Relaxed surfaces of NdAsTe (Pnma)

Miller indices refer to the conventional cell with roughly a = 7.8 Å, b = 4.1 Å, c = 10.2 Å. A slab's termination, or an adsorbate's site, needn't be the most stable one. Unless it was free, the lattice is the bulk crystal's, which may come from another functional.

A (101) slab (8 As, 8 Nd and 8 Te atoms), relaxed in r2SCAN:
24
Lattice="4.1385 0 0 0 12.8526 0 0 0 27.1586" pbc="T T F"
Te 3.104 6.569 7.661
Nd 1.035 4.259 8.162
Te 1.035 1.177 8.819
As 3.104 10.42 9.631
Nd 1.035 7.902 9.825
As 3.104 3.296 10.192
As 1.035 4.831 10.941
Nd 3.104 0.259 11.097
As 1.035 10.593 11.233
Te 3.104 7.227 12.127
Te 1.035 1.611 13.231
Nd 3.104 4.042 13.18
Te 3.104 11.242 13.928
Nd 1.035 8.811 13.979
Te 1.035 5.626 15.032
As 3.104 2.26 15.925
Nd 1.035 12.593 16.061
As 3.104 8.022 16.217
As 1.035 9.557 16.967
Nd 3.104 4.951 17.333
As 1.035 2.432 17.527
Te 3.104 11.675 18.34
Nd 3.104 8.593 18.996
Te 1.035 6.283 19.498

A (210) slab (16 As, 16 Nd and 16 Te atoms), relaxed in r2SCAN:
48
Lattice="10.2377 0 0 0 11.3529 0 0 0 25.1748" pbc="T T F"
Te 6.701 2.959 7.963
Te 8.656 8.635 7.963
Nd 8.659 0.484 8.085
Nd 6.697 6.161 8.085
As 0.37 3.037 8.425
Te 3.597 5.369 8.374
As 4.748 8.713 8.425
Te 1.522 11.046 8.374
As 9.829 5.351 8.619
As 5.527 11.027 8.619
Nd 3.548 2.163 8.885
Nd 1.571 7.84 8.885
Nd 8.585 3.484 10.681
Nd 6.771 9.161 10.681
As 4.761 0.299 11.001
As 0.358 5.976 11.001
Te 8.698 0.31 11.114
Te 6.658 5.986 11.114
Te 1.542 2.709 11.279
Te 3.577 8.385 11.279
As 5.528 2.72 11.351
As 9.829 8.397 11.351
Nd 3.534 5.198 11.605
Nd 1.585 10.874 11.605
Nd 6.704 0.837 13.57
Nd 8.652 6.513 13.57
As 4.71 3.314 13.824
As 0.409 8.991 13.824
Te 8.696 3.326 13.896
Te 6.661 9.002 13.896
Te 3.58 0.048 14.061
Te 1.539 5.725 14.061
As 9.879 0.059 14.174
As 5.477 5.735 14.174
Nd 1.652 2.55 14.493
Nd 3.467 8.227 14.493
Nd 6.69 3.871 16.289
Nd 8.667 9.548 16.289
As 0.408 0.684 16.556
As 4.711 6.36 16.556
As 9.867 2.998 16.749
As 5.489 8.674 16.749
Te 6.641 0.665 16.8
Te 8.716 6.342 16.8
Nd 1.578 5.55 17.09
Nd 3.541 11.227 17.09
Te 3.537 3.076 17.211
Te 1.582 8.752 17.211

A (102) slab (12 As, 12 Nd and 12 Te atoms), relaxed in r2SCAN with the first 12 atoms held:
36
Lattice="4.1385 0 0 0 18.6099 0 0 0 27.9215" pbc="T T F"
As 3.104 8.498 12.035
As 1.035 10.112 12.159
Te 3.104 12.81 12.581
Te 3.104 17.194 12.988
As 3.104 2.869 13.517
Nd 1.035 14.912 13.855
Nd 3.104 5.904 14.051
Nd 1.035 0.585 14.417
Nd 3.104 10.186 14.613
As 1.035 3.62 14.951
Te 1.035 7.905 15.479
Te 1.035 12.289 15.887
As 1.035 3.291 7.725
As 3.104 1.815 7.939
Te 3.104 6.361 8.233
Te 3.104 10.755 8.653
As 3.104 15.17 9.105
Nd 1.035 8.376 9.538
Nd 3.104 18.094 9.929
Nd 1.035 12.644 10.118
Nd 3.104 3.85 10.23
As 1.035 15.729 10.582
Te 1.035 1.533 11.267
Te 1.035 5.861 11.67
As 3.104 15.038 16.296
As 1.035 16.627 16.403
Te 3.104 0.707 16.788
As 3.104 9.64 17.973
Nd 1.035 2.596 18.135
Nd 3.104 12.63 18.36
Nd 1.035 7.383 18.511
Te 3.104 5.006 18.62
Nd 3.104 16.84 18.899
As 1.035 10.159 19.403
Te 1.035 14.513 19.848
Te 1.035 0.299 20.158

A (111) slab (12 As, 12 Nd and 12 Te atoms), relaxed in r2SCAN:
36
Lattice="8.8038 0 0 1.9455 10.8699 0 0 0 25.0117" pbc="T T F"
Te 4.529 10.199 7.793
As 4.973 0.47 8.026
As 1.884 6.813 8.171
Nd 8.429 4.93 8.642
Nd 9.609 9.761 8.767
Te 5.307 4.418 8.91
Te 7.339 7.759 9.051
Nd 3.111 2.168 9.548
Nd 4.322 7.531 9.703
Te 8.704 1.899 9.801
As 2.109 5.36 10.15
As 5.455 0.444 10.467
As 5.217 10.269 11.235
Te 2.056 9.015 11.476
As 8.686 5.662 11.567
Nd 6.435 3.339 11.747
Nd 7.721 8.644 12.149
Te 3.351 3.206 12.528
Te 5.452 6.437 12.483
Nd 1.083 0.998 12.863
Nd 2.369 6.304 13.264
As 8.922 3.981 13.445
Te 6.748 0.627 13.535
As 5.532 10.244 13.777
As 3.349 9.198 14.544
As 6.695 4.282 14.861
Te 8.904 7.743 15.211
Nd 4.482 2.112 15.309
Nd 5.693 7.475 15.464
Te 1.465 1.884 15.96
Te 3.497 5.224 16.102
Nd 9.944 10.752 16.245
Nd 9.179 4.713 16.37
As 6.92 2.83 16.84
As 3.83 9.172 16.986
Te 6.221 10.313 17.218

A (102) slab (24 As, 24 Nd and 24 Te atoms), relaxed in r2SCAN:
72
Lattice="4.1385 0 0 0 37.2197 0 0 0 28.4679" pbc="T T F"
As 1.035 3.169 7.707
As 3.104 1.707 7.924
Te 3.104 6.175 8.158
Te 3.104 10.562 8.469
Te 3.104 24.93 8.472
Te 3.104 29.297 8.819
As 3.104 14.986 8.914
As 3.104 33.667 9.229
Nd 1.035 8.213 9.441
Nd 3.104 17.753 9.843
Nd 1.035 26.985 9.77
Nd 1.035 12.448 9.912
Te 1.035 20.165 9.985
Nd 3.104 36.609 9.976
Nd 3.104 3.739 10.266
As 1.035 15.475 10.344
Nd 1.035 31.222 10.266
Nd 3.104 22.607 10.441
As 1.035 34.272 10.701
Te 1.035 1.406 11.236
Te 1.035 5.777 11.621
As 3.104 8.423 11.934
Te 1.035 24.475 11.85
As 1.035 10.026 12.014
As 3.104 27.138 12.277
Te 3.104 12.784 12.366
As 1.035 28.74 12.389
Te 3.104 31.399 12.713
Te 3.104 17.256 12.862
Te 3.104 35.752 13.08
As 3.104 2.869 13.512
As 3.104 21.583 13.541
Nd 1.035 14.852 13.635
Nd 3.104 5.893 14.03
Nd 1.035 33.509 14.029
Nd 1.035 19.22 14.223
Nd 3.104 24.489 14.245
Nd 1.035 0.596 14.438
Nd 3.104 10.199 14.439
Nd 3.104 28.857 14.833
As 1.035 22.126 14.927
As 1.035 3.62 14.956
Te 1.035 7.956 15.388
Te 1.035 26.453 15.606
Te 1.035 12.31 15.755
As 3.104 14.968 16.079
Te 1.035 30.925 16.102
As 1.035 16.571 16.191
As 3.104 33.682 16.454
As 1.035 35.286 16.534
Te 3.104 19.234 16.618
Te 3.104 0.712 16.847
Te 3.104 5.083 17.232
As 3.104 9.437 17.767
Nd 1.035 21.102 18.027
As 3.104 28.234 18.124
Nd 1.035 2.75 18.202
Nd 3.104 12.487 18.202
Nd 1.035 7.1 18.492
Te 3.104 23.544 18.482
Nd 1.035 25.955 18.625
Nd 3.104 31.261 18.556
Nd 3.104 16.724 18.697
Nd 3.104 35.495 19.027
As 1.035 10.042 19.238
Te 1.035 14.412 19.649
As 1.035 28.722 19.553
Te 1.035 18.779 19.996
Te 1.035 33.146 19.999
Te 1.035 0.314 20.31
As 1.035 4.782 20.544
As 3.104 3.32 20.761
